Relaxed surfaces of Hf6NiSbAl (P-6)

Miller indices refer to the conventional cell with roughly a = 7.7 Å, c = 3.5 Å. A slab's termination, or an adsorbate's site, needn't be the most stable one. Unless it was free, the lattice is the bulk crystal's, which may come from another functional.

A (11-20) slab (3 Al, 18 Hf, 3 Ni and 3 Sb atoms), relaxed in r2SCAN with the first 9 atoms held:
27
Lattice="3.479 0 0 0 13.3827 0 0 0 25.6134" pbc="T T F"
Hf 0 5.061 11.363
Hf 0 8.358 11.427
Sb 0 2.23 12.347
Ni 1.739 6.691 12.347
Al 0 11.152 12.347
Hf 1.739 13.357 13.115
Hf 1.739 4.024 13.917
Hf 1.739 9.385 13.872
Hf 0 6.654 14.25
Hf 0 1.623 7.707
Hf 0 11.736 7.715
Sb 0 8.905 8.365
Ni 1.739 13.367 8.386
Al 0 4.484 8.539
Hf 1.739 6.713 9.318
Hf 1.739 2.645 9.999
Hf 1.739 10.715 10.064
Hf 0 13.337 10.4
Hf 0 11.734 15.197
Hf 0 1.65 15.253
Ni 1.739 0.034 16.229
Al 0 4.441 16.173
Sb 0 8.885 16.309
Hf 1.739 6.578 16.746
Hf 1.739 2.655 17.593
Hf 1.739 10.914 17.574
Hf 0 0.046 18.078

A (10-10) slab (4 Al, 24 Hf, 4 Ni and 4 Sb atoms), relaxed in r2SCAN with the first 16 atoms held:
36
Lattice="6.9579 0 0 0 7.7265 0 0 0 28.3827" pbc="T T F"
Hf 0 1.96 11.924
Hf 3.479 1.96 11.924
Hf 1.739 6.959 11.935
Hf 5.218 6.959 11.935
Ni 1.739 3.863 11.961
Ni 5.218 3.863 11.961
Hf 0 4.783 13.628
Hf 3.479 4.783 13.628
Sb 0 0 14.191
Sb 3.479 0 14.191
Hf 1.739 2.338 14.654
Hf 5.218 2.338 14.654
Hf 1.739 6.156 15.985
Hf 5.218 6.156 15.985
Al 0 3.863 16.422
Al 3.479 3.863 16.422
Sb 0 3.856 7.38
Hf 1.802 5.981 8.22
Hf 5.156 5.981 8.22
Hf 1.736 2.385 9.284
Hf 5.222 2.385 9.284
Al 0 0.01 9.697
Al 3.479 0.035 9.709
Hf 0 4.828 10.321
Hf 3.479 4.813 10.347
Hf 0 0.969 16.998
Hf 3.479 0.971 17.021
Hf 1.669 3.062 18.539
Hf 5.289 3.062 18.539
Hf 0 5.79 18.657
Hf 3.479 5.813 18.659
Ni 1.703 7.717 18.717
Ni 5.255 7.717 18.717
Hf 0 1.114 20.102
Hf 3.479 1.058 20.094
Sb 3.479 3.866 20.8

A (11-21) slab (4 Al, 24 Hf, 4 Ni and 4 Sb atoms), relaxed in r2SCAN with the first 18 atoms held:
36
Lattice="8.4736 0 0 -2.0943 8.2107 0 0 0 24.0672" pbc="T T F"
Hf 0.59 0.699 10.085
Ni 2.143 2.758 10.104
Hf 5.002 6.397 10.618
Hf 4.592 3.254 10.739
Hf 1.96 5.239 10.781
Hf -0.68 3.515 11.125
Hf 3.533 0.2 11.155
Sb 6.379 0.94 11.397
Al -0.666 6.414 11.397
Hf 2.018 2.537 12.67
Ni 3.571 4.596 12.689
Hf 0.051 0.024 13.203
Hf 6.021 5.092 13.324
Hf 3.388 7.078 13.366
Hf 4.962 2.038 13.74
Hf 0.748 5.354 13.71
Al 2.857 0.041 13.982
Sb -0.666 2.778 13.982
Ni 0.794 1.064 7.695
Hf 5.829 7.215 7.732
Sb 2.955 7.497 8.011
Hf 3.256 1.547 8.319
Hf 0.619 3.602 8.319
Hf 3.629 4.707 8.306
Hf 6.518 1.821 8.682
Al 6.485 4.683 8.811
Hf 0.244 6.711 8.773
Hf 3.318 4.247 15.222
Ni 4.93 6.324 15.348
Hf 1.421 1.822 15.731
Hf 6.866 0.594 15.809
Hf -1.079 6.885 15.801
Hf 6.297 3.856 16.126
Hf 2.156 7.104 16.112
Al 4.239 1.731 16.521
Sb 0.702 4.662 16.79

A (21-30) slab (5 Al, 30 Hf, 5 Ni and 5 Sb atoms), relaxed in r2SCAN with the first 18 atoms held:
45
Lattice="3.479 0 0 0 20.4423 0 0 0 28.404" pbc="T T F"
Al 0 16.062 12.146
Hf 1.739 8.765 12.341
Hf 0 2.966 12.558
Sb 0 0 12.989
Hf 0 6.191 13.244
Hf 0 11.285 13.165
Hf 1.739 14.038 13.31
Hf 1.739 18.082 13.317
Ni 1.739 4.381 13.832
Al 0 8.761 14.675
Hf 1.739 1.464 14.87
Hf 0 16.107 15.087
Sb 0 13.142 15.518
Hf 0 3.985 15.694
Hf 1.739 6.737 15.839
Hf 1.739 10.781 15.846
Hf 0 19.333 15.773
Ni 1.739 17.522 16.361
Hf 0 17.413 7.779
Hf 0 0.239 8.32
Ni 1.739 18.951 8.687
Al 0 2.919 9.665
Hf 1.739 16.106 9.864
Hf 0 10.23 10.234
Sb 0 7.309 10.335
Hf 0 13.524 10.718
Hf 0 18.571 10.658
Hf 1.739 0.843 10.756
Hf 1.739 4.971 10.858
Ni 1.739 11.694 11.217
Al 0 1.428 17.182
Hf 1.739 14.612 17.405
Hf 0 8.796 17.583
Hf 1.739 3.443 18.122
Sb 0 5.788 18.138
Hf 0 17.164 18.204
Hf 0 12.04 18.268
Hf 1.739 19.88 18.402
Ni 1.739 10.256 18.906
Al 0 14.635 19.709
Hf 1.739 7.541 19.76
Hf 1.739 16.643 20.649
Hf 0 9.927 20.715
Hf 1.739 12.598 20.732
Sb 0 19.003 20.663

A (12-30) slab (5 Al, 30 Hf, 5 Ni and 5 Sb atoms), relaxed in r2SCAN with the first 18 atoms held:
45
Lattice="3.479 0 0 0 20.4423 0 0 0 28.6784" pbc="T T F"
Sb 0 10.221 12.558
Hf 1.739 17.535 12.704
Hf 0 2.923 13.026
Al 0 5.841 13.401
Hf 0 14.925 13.591
Hf 0 20.116 13.586
Hf 1.739 8.151 13.739
Hf 1.739 12.279 13.761
Ni 1.739 1.46 14.244
Sb 0 17.522 15.087
Hf 1.739 4.393 15.233
Hf 0 10.224 15.555
Al 0 13.142 15.93
Hf 0 1.784 16.12
Hf 0 6.975 16.115
Hf 1.739 15.452 16.268
Hf 1.739 19.58 16.29
Ni 1.739 8.761 16.773
Sb 0 16.151 7.425
Hf 0 8.764 8.114
Al 0 11.746 8.399
Hf 0 5.541 8.747
Hf 1.739 14.119 8.696
Hf 1.739 17.96 8.922
Ni 1.739 7.275 9.093
Sb 0 2.877 9.937
Hf 1.739 10.192 10.171
Hf 0 16.042 10.511
Al 0 18.982 10.895
Hf 0 7.627 11.077
Hf 0 12.844 11.061
Hf 1.739 0.825 11.23
Hf 1.739 4.988 11.243
Ni 1.739 14.574 11.744
Sb 0 4.369 17.724
Hf 1.739 11.664 17.705
Hf 0 17.502 18.053
Al 0 20.432 18.394
Hf 1.739 2.186 18.591
Hf 1.739 6.594 18.606
Hf 0 9.147 18.614
Hf 0 14.239 18.639
Ni 1.739 16.026 19.344
Hf 1.739 18.996 20.148
Hf 0 16.66 21

A (10-11) slab (4 Al, 24 Hf, 4 Ni and 4 Sb atoms), relaxed in r2SCAN with the first 14 atoms held:
36
Lattice="7.7265 0 0 3.8632 7.5417 0 0 0 26.8324" pbc="T T F"
Hf 1.525 0.017 11.315
Hf 1.903 3.242 11.599
Hf 9.296 6.379 11.928
Hf 6.807 1.731 12.384
Sb 3.863 1.231 12.645
Hf 4.631 4.035 13.147
Ni 7.726 4.012 13.159
Al 3.863 6.793 13.673
Hf 6.743 6.261 13.95
Hf 1.525 1.622 14.401
Hf 9.63 4.847 14.685
Hf 5.433 0.442 15.015
Hf 6.807 3.336 15.471
Sb 3.863 2.836 15.731
Al 3.777 3.987 7.76
Hf 6.647 3.307 8.051
Hf 5.448 6.031 8.518
Hf 1.878 1.842 8.691
Hf 9.206 4.863 9.038
Sb 7.871 7.384 9.088
Hf 6.886 0.174 9.424
Hf 4.603 2.519 10.138
Ni 7.676 2.451 10.08
Al 3.831 5.223 10.672
Hf 6.736 4.729 10.9
Ni 7.744 5.582 16.198
Hf 4.597 5.644 16.305
Al 7.689 0.868 16.704
Hf 2.869 0.287 16.902
Hf 9.296 3.146 17.499
Hf 9.625 6.427 17.77
Hf 5.376 1.97 18.056
Hf 6.769 4.974 18.381
Hf 4.751 7.287 19.013
Sb 3.858 4.494 19.079
Ni 7.577 7.411 19.119

A (20-21) slab (5 Al, 30 Hf, 5 Ni and 5 Sb atoms), relaxed in r2SCAN with the first 16 atoms held:
45
Lattice="7.7265 0 0 3.8632 9.6533 0 0 0 26.2952" pbc="T T F"
Hf 9.63 7.548 11.561
Hf 9.252 4.402 12.323
Al 7.726 1.923 12.391
Hf 2.88 1.507 12.824
Hf 6.807 6.367 12.789
Hf 4.631 8.794 12.774
Ni 7.726 8.777 12.793
Sb 3.863 5.977 13.195
Hf 5.433 3.48 13.282
Hf 5.767 0.403 13.972
Hf 9.252 6.909 14.734
Al 7.726 4.431 14.803
Hf 0.768 1.649 15.186
Ni 3.863 1.631 15.205
Hf 2.88 4.014 15.235
Hf 6.807 8.875 15.2
Al 3.811 6.705 7.629
Hf 5.361 9.112 7.714
Sb 3.938 1.023 7.884
Ni 7.593 3.865 8.028
Hf 6.847 1.447 8.102
Hf 4.748 3.92 8.096
Hf 6.655 6.331 8.133
Hf 9.323 8.243 8.618
Hf 9.617 5.132 9.221
Hf 1.586 1.829 9.788
Al 3.872 9.101 10.068
Hf 6.812 3.837 10.343
Hf 4.615 6.279 10.38
Ni 7.729 6.267 10.417
Hf 6.752 8.667 10.351
Hf 5.403 0.934 10.738
Sb 3.834 3.44 10.763
Sb 3.848 8.499 15.551
Hf 5.463 6.013 15.711
Hf 5.798 2.874 16.482
Hf 9.307 9.368 17.06
Al 7.77 6.87 17.278
Hf 2.899 1.639 17.495
Hf 8.524 4.039 17.454
Hf 2.94 6.422 17.527
Ni 3.793 4.088 17.559
Hf 5.381 8.317 17.893
Sb 7.737 1.343 18.246
Hf 5.725 5.26 18.57

A (12-31) slab (6 Al, 36 Hf, 6 Ni and 6 Sb atoms), relaxed in r2SCAN with the first 18 atoms held:
54
Lattice="8.4736 0 0 -0.6659 10.3763 0 0 0 26.437" pbc="T T F"
Hf 1.48 4.186 11.591
Hf 6.39 6.27 11.609
Sb 0.762 7.048 11.659
Ni 7.093 0.534 12
Hf 6.911 3.106 12.038
Al 4.285 4.397 12.341
Hf 1.07 1.173 12.491
Hf 4.875 8.912 12.495
Hf 4.271 1.522 12.8
Hf 2.908 6.611 13.637
Hf 7.818 8.695 13.655
Sb 2.191 9.472 13.705
Ni 0.048 2.959 14.046
Hf -0.134 5.531 14.083
Al 5.713 6.821 14.387
Hf 6.969 0.96 14.541
Hf 2.498 3.597 14.537
Hf 5.699 3.947 14.846
Sb 6.327 2.057 7.302
Hf 3.564 1.556 7.732
Hf 6.555 9.768 7.714
Ni 3.479 6.192 7.982
Hf 3.479 8.825 8.072
Al 0.861 10.013 8.253
Hf 2.114 4.162 8.552
Hf 6.012 6.849 8.556
Hf 0.856 7.19 8.791
Sb 7.778 4.611 9.338
Hf 0.004 1.716 9.491
Hf 4.933 3.742 9.521
Hf 5.496 0.721 9.985
Ni 5.022 8.527 10.01
Al 2.816 1.966 10.356
Hf 3.431 6.447 10.394
Hf 7.489 9.117 10.444
Hf 2.184 9.464 10.765
Hf 1.461 0.753 15.722
Sb 4.322 1.541 15.742
Hf 4.342 9.047 15.684
Ni 1.479 5.34 16.086
Hf 1.3 7.95 16.094
Al 7.112 9.273 16.362
Hf -0.081 3.385 16.696
Hf 3.956 6.031 16.686
Hf 7.161 6.496 16.942
Hf 2.905 3.106 17.643
Hf 6.414 1.019 17.663
Sb 5.781 4.048 17.99
Hf 2.677 10.287 18.068
Ni 2.756 7.821 18.184
Al 0.763 1.293 18.514
Hf 1.26 5.779 18.453
Hf 5.266 8.35 18.481
Hf 0.049 8.743 18.682
